Relaxed structures from a DFT study of the gas-phase oxidative addition Co(CO)3 + SiH4 → CoH(SiH3)(CO)3

They can include metastable forms and fragments. Learned potentials proposed many of the starting structures.

A free molecule (3 C, 1 Co, 4 H, 3 O and 1 Si atoms, doublet), relaxed in ωB97X-D3(BJ):
12
pbc="F F F"
Co -0.044 0.654 0.111
C 0.619 0.28 1.765
O 1.013 0.018 2.802
C -1.81 0.126 0.369
O -2.878 -0.235 0.512
C -0.295 2.442 -0.246
O -0.479 3.546 -0.452
H 0.163 0.117 -1.347
Si 0.762 -1.368 -0.817
H 2.204 -1.336 -0.454
H 0.047 -2.397 -0.017
H 0.698 -1.846 -2.226
